Relaxed surfaces of ThCrAsO6 (P-31c)

Miller indices refer to the conventional cell with roughly a = 5.0 Å, c = 9.8 Å. A slab's termination, or an adsorbate's site, needn't be the most stable one. Unless it was free, the lattice is the bulk crystal's, which may come from another functional.

A (10-12) slab (8 As, 8 Cr, 48 O and 8 Th atoms), relaxed in r2SCAN+U:
72
Lattice="5.0172 0 0 0 13.2096 0 0 0 27.7483" pbc="T T F"
O 1.571 6.66 7.939
O 3.921 13.158 7.873
O 0.76 3.864 8.158
O 3.234 10.641 8.161
O 1.648 0.616 8.619
Cr 0.083 5.618 8.552
As 2.645 12.243 8.639
O 4.04 7.352 8.695
Th 2.458 2.851 8.89
Th 4.977 9.426 8.988
O 1.016 11.533 9.049
O 3.317 5.012 9.179
As 2.503 6.671 9.423
Cr 0.022 0.021 9.468
O 1.872 8.41 9.844
O 4.379 1.821 9.993
O 0.988 5.842 10.208
O 3.377 12.331 10.24
O 1.637 2.765 11.013
O 3.214 6.784 11.145
O 4.28 9.457 11.123
O 0.762 0.252 11.308
As 0.106 1.945 11.63
Cr 2.572 8.579 11.659
O 4.321 3.577 11.957
O 1.583 10.269 12.09
Th 4.986 5.796 12.29
Th 2.512 12.425 12.42
O 3.662 1.262 12.534
O 0.95 7.919 12.549
Cr 2.618 2.929 12.733
As 0.076 9.512 12.802
O 4.345 11.151 13.134
O 1.016 1.931 13.242
O 1.859 4.695 13.202
O 3.598 8.591 13.345
O 3.929 5.7 14.404
O 0.651 9.597 14.546
O 1.493 12.36 14.506
O 3.181 3.141 14.614
As 2.434 4.78 14.946
Cr 4.908 11.363 15.016
O 1.559 6.373 15.199
O 3.865 13.029 15.215
Th 5.014 1.867 15.328
Th 2.541 8.496 15.459
O 0.926 4.023 15.659
O 3.205 10.714 15.792
Cr 4.955 5.713 16.089
As 2.404 12.347 16.119
O 1.748 0.83 16.44
O 3.246 4.834 16.626
O 4.312 7.508 16.604
O 0.872 11.527 16.736
O 4.15 1.96 17.508
O 1.521 8.45 17.541
O 3.147 12.471 17.756
O 0.637 5.881 17.905
Cr 2.487 1.061 18.28
As 0.006 7.621 18.326
O 4.21 9.28 18.57
O 1.493 2.758 18.7
Th 2.55 4.866 18.76
Th 0.051 11.44 18.858
O 0.862 0.466 19.129
As 4.881 2.048 19.11
O 3.486 6.939 19.054
Cr 2.426 8.674 19.197
O 4.292 3.651 19.587
O 1.75 10.427 19.591
O 0.939 7.631 19.81
O 3.605 1.134 19.876

A (10-13) slab (16 As, 16 Cr, 96 O and 16 Th atoms), relaxed in r2SCAN+U:
144
Lattice="10.0344 0 0 -2.5086 16.3979 0 0 0 27.1522" pbc="T T F"
O -1.078 13.157 7.471
O 1.471 12.296 7.905
O 4.096 12.489 7.999
O 6.722 11.815 8.347
Cr 7.403 13.598 8.522
O 3.616 15.33 8.462
Cr 2.714 13.71 8.583
O 7.611 15.553 8.578
As -0.101 12.652 8.745
O 3.902 2.839 8.952
O 9 2.486 9.179
O -0.194 10.949 9.192
As 5.286 12.047 9.21
O 0.811 14.196 9.219
O 4.521 10.36 9.278
Th 2.297 10.705 9.289
Th 5.279 16.108 9.479
O 6.658 1.874 9.6
O 5.771 13.811 9.585
O 1.692 1.921 9.742
O 3.05 5.226 9.705
Th -0.56 15.997 9.68
O 8.318 4.965 9.794
As 2.622 3.533 9.889
As 7.682 3.338 9.994
O -1.426 13.278 10.002
O 3.017 12.715 10.188
O 1.493 8.835 10.428
O 6.633 8.99 10.419
Cr 4.992 2.291 10.489
O 6.062 4.007 10.548
O 1 4.046 10.603
O 4.199 0.456 10.731
Cr 0.081 2.296 10.753
O 9.617 0.405 10.902
Th -0.09 6.084 10.908
O 5.69 11.679 10.975
Th 4.781 5.878 11.134
O 3.964 8.027 11.129
O -1.058 8.132 11.101
Cr 5.043 9.771 11.065
Cr -0.054 9.885 11.174
O 0.961 11.48 11.283
O 3.476 3.273 11.422
O 8.384 2.956 11.574
O 4.083 15.728 11.583
As 7.441 8.689 11.925
O 3.237 10.235 11.887
O -0.922 15.603 11.853
O 6.709 6.924 11.986
As 2.423 8.573 12.027
O 8.318 10.395 12.038
O 1.838 6.816 12.052
Th 7.593 12.571 12.175
O 5.633 1.735 12.296
As 2.505 16.392 12.269
Th 2.51 12.545 12.382
O 1.726 14.756 12.399
O 0.842 1.677 12.549
O 6.781 14.748 12.454
As -2.406 16.391 12.595
O 0.879 9.238 12.811
O 5.97 9.446 12.755
O 9.127 5.591 12.957
O 4.075 5.443 13.223
Cr 5.072 15.252 13.271
O 3.59 0.519 13.388
O 8.608 0.549 13.379
Cr 0.114 15.19 13.448
Th 2.685 2.646 13.543
O -0.584 13.327 13.537
O 4.442 13.373 13.479
Th 7.351 2.525 13.612
O 8.112 8.242 13.619
Cr 7.413 6.379 13.706
O 3.085 8.196 13.677
O 1.428 4.622 13.777
O 6.446 4.652 13.767
Cr 2.455 6.317 13.884
O 3.453 16.126 13.933
O -1.599 15.978 14.198
O 6.648 12.331 14.344
O 1.558 12.123 14.401
O 9.194 3.495 14.606
As -0.101 5.178 14.56
O 0.747 6.821 14.702
O 5.802 6.813 14.756
Th 5.017 9.024 14.773
O 4.403 3.436 14.859
As 5.023 5.177 14.886
Th -0.066 8.998 14.979
O -0.791 11.174 15.117
As 5.104 12.996 15.129
O 5.69 14.753 15.104
As 0.086 12.88 15.23
O 0.819 14.645 15.169
O 8.449 5.966 15.302
O 4.29 11.334 15.27
O 1.652 2.215 15.581
O 3.444 5.841 15.573
O 6.56 1.899 15.733
O 6.566 10.09 15.873
Cr 7.581 11.684 15.981
O 3.563 13.542 16.027
Th 2.746 15.692 16.021
Cr 2.484 11.799 16.09
O -1.449 13.437 16.054
O 1.837 9.89 16.181
Th 7.618 15.486 16.246
O 0.419 4.766 16.253
Cr -0.079 2.875 16.402
O 5.837 4.715 16.424
O 9.036 1.125 16.553
O 3.974 1.164 16.607
Cr 5.044 2.88 16.666
O 0.894 12.579 16.737
O 6.035 12.734 16.728
O 4.512 8.852 16.967
As 2.354 1.834 17.161
O -1.081 8.29 17.154
As 7.414 1.638 17.266
O 1.718 0.207 17.362
O 8.344 3.25 17.414
Th 8.088 5.572 17.475
O 4.477 16.343 17.45
O 3.378 3.298 17.555
O 1.756 7.758 17.572
Th 2.248 5.461 17.676
O 6.716 7.372 17.938
As 2.241 9.523 17.946
Th 5.23 10.864 17.865
O 3.006 11.209 17.878
O 1.036 2.685 17.977
O 7.722 10.619 17.964
O 6.134 2.332 18.204
As 7.628 8.917 18.411
O -0.084 6.016 18.578
Cr 4.813 7.859 18.573
Cr 0.124 7.971 18.634
O 3.91 6.239 18.694
O 0.805 9.754 18.809
O 3.431 9.08 19.156
O 6.056 9.272 19.251
O 8.605 8.412 19.685

A (11-20) slab (12 As, 12 Cr, 72 O and 12 Th atoms), relaxed in r2SCAN+U:
108
Lattice="8.69 0 0 0 9.9487 0 0 0 30.1644" pbc="T T F"
O 1.581 1.275 7.942
O 7.109 6.25 7.942
O 7.111 1.579 8.09
O 1.58 6.553 8.09
O 4.5 1.361 8.215
O 4.19 6.336 8.215
Cr 2.941 2.313 8.766
Cr 5.749 7.287 8.766
Th 0.098 0.15 8.861
Th 8.592 5.125 8.861
As 5.796 2.252 8.99
As 2.894 7.226 8.99
O 4.455 3.47 9.382
O 4.235 8.445 9.382
O 1.559 3.531 9.693
O 6.939 3.559 9.725
O 1.751 8.533 9.725
O 7.131 8.506 9.693
O 5.909 1.383 10.525
O 2.705 1.481 10.455
O 2.781 6.357 10.525
O 5.985 6.455 10.455
O 0.092 1.506 10.668
O 8.598 6.48 10.668
As 1.465 2.596 11.251
Th 4.472 4.896 11.255
As 7.225 7.57 11.251
Th 4.218 9.871 11.255
Cr 7.273 2.522 11.397
Cr 1.417 7.497 11.397
O 0.122 3.635 11.933
O 8.568 8.609 11.933
O 2.753 3.582 12.09
O 5.937 8.556 12.09
O 5.964 3.56 12.415
O 2.726 8.534 12.415
O 1.564 1.51 12.751
O 7.126 6.484 12.751
O 4.457 1.437 13.132
O 7.135 1.488 13.085
O 4.233 6.411 13.132
O 1.555 6.463 13.085
Th 0.116 0.028 13.847
Cr 2.9 2.516 13.767
Th 8.574 5.002 13.847
Cr 5.79 7.49 13.767
As 5.793 2.443 13.888
As 2.897 7.417 13.888
O 4.421 3.51 14.5
O 4.269 8.484 14.5
O 6.989 3.542 14.785
O 1.51 3.556 14.764
O 1.701 8.517 14.785
O 7.18 8.531 14.764
O 2.644 1.432 15.379
O 5.856 1.418 15.4
O 2.834 6.393 15.4
O 6.046 6.406 15.379
O 0.076 1.464 15.665
O 8.614 6.439 15.665
As 1.448 2.532 16.276
Th 4.461 4.946 16.318
As 7.242 7.506 16.276
Th 4.229 9.921 16.318
Cr 7.245 2.459 16.398
Cr 1.445 7.433 16.398
O 0.112 3.538 17.032
O 8.578 8.512 17.032
O 2.79 3.486 17.079
O 5.9 8.46 17.079
O 5.909 3.465 17.414
O 2.781 8.439 17.414
O 1.618 1.414 17.749
O 7.072 6.389 17.749
O 7.098 1.393 18.074
O 1.592 6.367 18.074
O 4.467 1.339 18.231
O 4.223 6.314 18.231
Cr 2.928 2.452 18.767
Cr 5.762 7.426 18.767
Th 0.127 0.078 18.909
As 5.81 2.379 18.913
Th 8.563 5.053 18.909
As 2.88 7.353 18.913
O 4.437 3.468 19.496
O 4.253 8.443 19.496
O 1.564 3.592 19.639
O 7.126 8.566 19.639
O 7.05 3.494 19.709
O 1.64 8.468 19.709
O 2.594 1.416 20.439
O 6.096 6.39 20.439
O 5.904 1.443 20.471
O 2.786 6.418 20.471
O 0.11 1.505 20.783
O 8.58 6.479 20.783
As 1.451 2.723 21.174
As 7.239 7.697 21.174
Th 4.443 4.825 21.303
Th 4.247 9.799 21.303
Cr 7.286 2.662 21.398
Cr 1.404 7.637 21.398
O 0.155 3.615 21.948
O 8.535 8.589 21.948
O 2.765 3.396 22.074
O 5.925 8.371 22.074
O 5.926 3.7 22.222
O 2.764 8.674 22.222

A (11-22) slab (12 As, 12 Cr, 72 O and 12 Th atoms), relaxed in r2SCAN+U:
108
Lattice="8.69 0 0 0 11.1422 0 0 0 29.9047" pbc="T T F"
O 4.599 3.814 7.767
O 1.803 3.089 8.021
O 7.23 3.174 8.055
O 3.858 6.417 8.093
Cr 2.87 4.723 8.188
As 6.016 4.23 8.519
O 1.342 5.784 8.651
O 6.614 5.834 8.684
Th 0.35 2.473 9.311
Th 4.646 7.715 9.42
O 6.848 9.501 9.995
O 2.854 4.458 10.09
O 4.127 9.962 10.127
O 1.536 10.288 10.123
O 5.887 4.053 10.272
As 1.457 5.74 10.366
Cr 5.779 11.023 10.401
O 4.266 1.202 10.462
O 0.108 4.368 10.501
Cr 7.249 5.565 10.622
As 2.896 0.032 10.698
O 7.236 1.215 10.736
O 0.044 6.861 10.662
O 2.743 7.067 10.659
O 1.861 1.563 10.926
O 5.954 6.928 11.054
Th 8.524 9.045 11.39
Th 4.11 3.377 11.662
O 1.687 5.378 12.179
O 5.98 10.898 12.27
O 2.889 10.946 12.434
As 7.208 1.145 12.549
O 7.116 5.447 12.6
O 4.464 5.527 12.627
Cr 2.934 6.813 12.61
O 8.6 11.053 12.629
Cr 1.413 1.176 12.826
O 5.89 2.399 12.821
O 8.536 2.368 12.814
As 5.819 6.744 12.869
O 4.472 8.028 12.859
O 1.488 8.131 13.028
O 7.052 8.089 13.114
O 2.628 2.634 13.278
Th 0.179 4.514 13.773
Th 4.547 10.093 13.963
O 6.951 0.822 14.375
O 2.686 6.519 14.526
O 5.836 6.553 14.673
O 1.558 1.022 14.789
O 4.194 1.092 14.788
Cr 5.749 2.306 14.842
O 0.103 6.616 14.829
As 1.474 7.864 14.809
As 2.873 2.305 15.095
O 4.244 3.554 15.075
Cr 7.288 7.863 15.062
O 0.153 9.077 15.117
O 2.789 9.148 15.116
O 7.201 3.617 15.231
O 1.661 3.651 15.379
O 6.086 9.347 15.53
Th 8.49 0.076 15.941
Th 4.168 5.655 16.132
O 1.719 7.536 16.626
O 5.985 2.08 16.791
O 2.859 2.039 16.876
O 8.565 2.142 17.045
As 7.218 3.425 17.035
O 4.501 7.801 17.091
O 7.147 7.771 17.083
Cr 2.934 8.993 17.078
Cr 1.413 3.356 17.294
O 8.572 4.643 17.277
O 5.921 4.722 17.305
O 4.438 10.259 17.275
As 5.829 9.024 17.355
O 1.459 10.366 17.47
O 7.057 10.414 17.635
O 2.66 4.792 17.725
Th 0.237 6.793 18.242
Th 4.512 1.124 18.514
O 7.083 3.242 18.85
O 2.487 8.608 18.979
O 1.603 3.103 19.246
O 4.303 3.309 19.243
O 5.802 8.955 19.168
As 1.451 10.137 19.207
Cr 5.789 4.604 19.282
O 4.239 5.802 19.403
O 0.082 8.967 19.443
As 2.89 4.429 19.538
Cr 7.258 10.289 19.503
O 7.15 6.117 19.632
O 0.219 0.208 19.777
O 1.494 5.713 19.815
O 2.81 11.024 19.782
O 6.188 0.668 19.909
Th 8.391 2.455 20.485
Th 3.997 7.697 20.593
O 6.424 4.336 21.221
O 3.005 4.386 21.253
As 7.022 5.94 21.385
Cr 1.478 5.447 21.717
O 0.489 3.753 21.811
O 5.808 6.996 21.849
O 2.545 7.08 21.884
O 8.438 6.356 22.137
